Relaxed surfaces of HgGa2S4 (I-4)

Miller indices refer to the conventional cell with roughly a = 5.5 Å, c = 10.2 Å. A slab's termination, or an adsorbate's site, needn't be the most stable one. Unless it was free, the lattice is the bulk crystal's, which may come from another functional.

A (102) slab (18 Ga, 9 Hg and 36 S atoms), relaxed in r2SCAN+rVV10 with the first 21 atoms held:
63
Lattice="5.5392 0 0 0 15.0651 0 0 0 29.5077" pbc="T T F"
S 1.51 7.06 12.701
S 1.259 14.436 12.844
Hg 2.77 1.423 12.87
S 1.279 3.488 12.884
Ga 2.77 8.955 12.87
Ga 2.77 12.721 12.87
S 1.491 10.836 13.053
S 4.28 12.556 14.577
Ga 0 3.152 14.747
S 4.029 4.867 14.721
Hg 0 6.919 14.747
Ga 0 14.451 14.747
S 4.048 8.984 14.76
S 4.26 1.267 14.93
S 1.51 2.986 16.454
Ga 2.77 4.882 16.624
Ga 2.77 8.648 16.624
S 1.259 10.363 16.598
Hg 2.77 12.414 16.624
S 1.279 14.48 16.637
S 1.491 6.763 16.807
S 4.523 9.419 6.594
S 4.149 5.81 6.75
S 3.68 1.824 7.017
S 4.154 12.996 7.271
Ga 5.172 7.529 7.554
Ga 5.311 11.144 7.636
Hg 5.412 0.479 7.843
Hg 2.994 5.317 8.81
S 1.565 11.025 8.957
Ga 2.796 1.782 9.057
S 1.255 3.471 9.082
S 1.227 7.532 9.114
Ga 2.768 12.981 9.063
S 1.553 14.874 9.405
S 4.268 1.613 10.816
Ga 0.002 3.507 10.993
Ga 0.006 7.18 10.982
S 4.031 8.922 10.963
Hg 5.532 10.973 11.044
S 4.031 13.022 10.985
S 4.207 5.344 11.135
S 3.949 0.738 18.386
S 4.292 8.51 18.35
Hg 5.517 2.69 18.493
S 4.048 4.853 18.515
Ga 5.521 10.444 18.456
Ga 0.028 14.194 18.568
S 4.241 12.269 18.719
S 1.325 6.249 20.195
Hg 2.646 8.358 20.275
S 1.39 14 20.322
Ga 2.756 0.737 20.393
Ga 2.782 4.394 20.356
S 1.298 10.489 20.399
S 1.426 2.635 20.561
Ga 5.19 6.23 21.603
Ga 5.27 10.13 21.922
S 4.069 0.894 22.18
S 4.06 4.499 22.21
S 4.315 8.144 22.384
Hg 4.439 13.685 22.412
S 4.311 11.49 23.259
